Relaxed surfaces of ZnLu2Se4 (Fd-3m)

Miller indices refer to the conventional cell with roughly a = 11.4 Å. A slab's termination, or an adsorbate's site, needn't be the most stable one. Unless it was free, the lattice is the bulk crystal's, which may come from another functional.

A (111) slab with CO added as an adsorbate (CLu16OSe32Zn8), relaxed in r2SCAN with the first 29 atoms held:
58
Lattice="7.9782 0 0 0 13.8186 0 0 0 28.2683" pbc="T T F"
Lu 5.984 3.393 6.798
Se 1.995 8.211 7.771
Se 0.161 11.485 7.829
Se 3.828 11.485 7.829
Se 5.984 1.158 8.023
Se 4.008 4.54 7.991
Se 7.959 4.54 7.991
Zn 1.995 5.956 8.11
Se 5.984 8 8.071
Se 1.995 1.204 8.152
Zn 5.984 12.169 8.213
Lu 0.008 9.237 9.451
Lu 3.982 9.237 9.451
Lu 1.995 12.653 9.536
Lu 5.984 5.861 9.707
Lu 0.058 2.207 9.752
Lu 3.931 2.207 9.752
Se 1.995 10.342 11.124
Se 5.984 3.465 11.188
Se 0.007 6.956 11.212
Se 3.982 6.956 11.212
Se 5.984 10.363 11.151
Se 1.995 3.421 11.307
Se 0.033 13.777 11.295
Se 3.956 13.777 11.295
Zn 1.995 5.782 12.139
Zn 5.984 12.618 12.208
Lu 5.984 8.154 12.809
Lu 1.995 1.059 12.959
Zn 5.984 3.419 13.63
Zn 1.995 10.409 13.56
Se 5.985 5.789 14.449
Se 4.021 9.247 14.475
Se 7.946 9.247 14.476
Se 3.992 2.258 14.555
Se 7.976 2.258 14.556
Se 1.996 5.747 14.581
Se 1.994 12.663 14.622
Se 5.984 12.689 14.641
Lu 4.057 6.989 16.015
Lu 7.913 6.989 16.016
Lu 1.995 3.355 16.076
Lu 5.984 10.378 16.225
Lu 4.003 13.802 16.317
Lu 7.964 13.802 16.318
Zn 1.995 10.929 17.499
Se 5.985 8.011 17.618
Se 1.995 1.207 17.699
Zn 5.987 3.274 17.67
Se 1.996 8.081 17.714
Se 0.019 4.673 17.782
Se 3.975 4.672 17.779
Se 4.156 11.55 17.938
Se 7.813 11.55 17.937
Se 5.983 1.013 17.992
Lu 1.999 5.852 18.976
C 2.039 7.555 20.794
O 2.061 8.455 21.469
